Relaxed crystal structures

Ag2CdSiTe2Se2 (C2), relaxed in r2SCAN+rVV10:
{"group": "C2", "cell": {"a": 8.823, "b": 11.615, "c": 6.165, "beta": 134.59}, "sites": [["Ag", "2a", 0, 0, 0], ["Si", "2a", 0, 0.4997, 0], ["Ag", "2b", 0, 0.7749, 0.5], ["Cd", "2b", 0, 0.2642, 0.5], ["Te", "4c", 0.274, 0.1242, 0.0143], ["Se", "4c", 0.718, 0.8924, 0.4387]]}

Ag2HgGeTe4 (I-42m), relaxed in r2SCAN+rVV10:
{"group": "I-42m", "cell": {"a": 6.333, "c": 12.622}, "sites": [["Hg", "2a", 0, 0, 0], ["Ge", "2b", 0, 0, 0.5], ["Ag", "4d", 0, 0.5, 0.25], ["Te", "8i", 0.2667, 0.2667, 0.1249]]}
